Hf2SnBiSb2 (Cm)

This crystal was derived from Hf2SnSb3 (P-4m2; itself a constructed crystal) by replacing 33.3% of the Sb by Bi in an ordered pattern.

How was it computed?
The DFT code relaxed the cell in r2SCAN, with the DFT code's soft PAW datasets, plane waves to 500 eV, Gaussian smearing of 0.1 eV. A copy was also relaxed with the hybrid HSE06, PBEsol and the machine-learned potential MACE-MPA-0.

Computing times, on virtual CPUs of a shared AMD EPYC server
Method | k-points | One run
r2SCAN | 5×5×5 | 1.9 min on 2 CPUs
PBEsol | 5×5×5 | 2.2 min on 1 CPU
HSE06 | 5×5×5 | 2.1 min on 8 CPUs
HSE03 | 5×5×5 | 2 min on 8 CPUs
MACE-MPA-0 | n/a | under 1 s on 1 CPU
One run is the wall time to compute the 12-atom cell from scratch, at fixed geometry with those k-points, plus any analysis of its bands, orbitals and charges, which differs between methods.

HSE06 tends to make a metal's bands too wide and its moments too large, so a GGA is often nearer to measurement. The density of states is a broadened average over interpolated bands, and can be 20% or more from the value at the Fermi level itself.

Where are the atoms?
Monoclinic, Cm (No. 8), with a = 8.211 Å, b = 8.209 Å, c = 9.649 Å, β = 115.2°
Sn 4b (0.250, 0.250, 0.000)
Sb 2a (0, 0, 0.000), 2a (0.940, 0, 0.384), 4b (0.308, 0.248, 0.616)
Bi 2a (0.500, 0, 0.000), 2a (0.445, 0, 0.384)
Hf 2a (0.111, 0, 0.730), 2a (0.621, 0, 0.734), 4b (0.134, 0.246, 0.268)

What does the calculation predict?
Property | r2SCAN | HSE06 | PBEsol | MACE-MPA-0
Formation energy (eV/atom) | −0.302 | −0.351 | −0.327 | −0.263
Volume per atom (Å³) | 24.53 | 24.31 | 23.86 | 24.43
Bulk modulus (GPa) | n/a | n/a | 93 | 91
Density of states within 0.4 eV of E_F (states/eV per atom) | 0.35 | 0.30 | 0.38 | n/a
Shear modulus (GPa) | n/a | n/a | 45 | 40
Debye temperature from elasticity (K) | n/a | n/a | 237 | 224

It has no band gap in r2SCAN. It has none in HSE06 or HSE03 either.

What is known of its stability?
At 0 K, r2SCAN finds no imaginary vibration at the zone centre. Its r2SCAN energy of mixing from Hf2SnSb3 and Hf2SnBi3 in the P-4m2 structure is +15 meV/atom.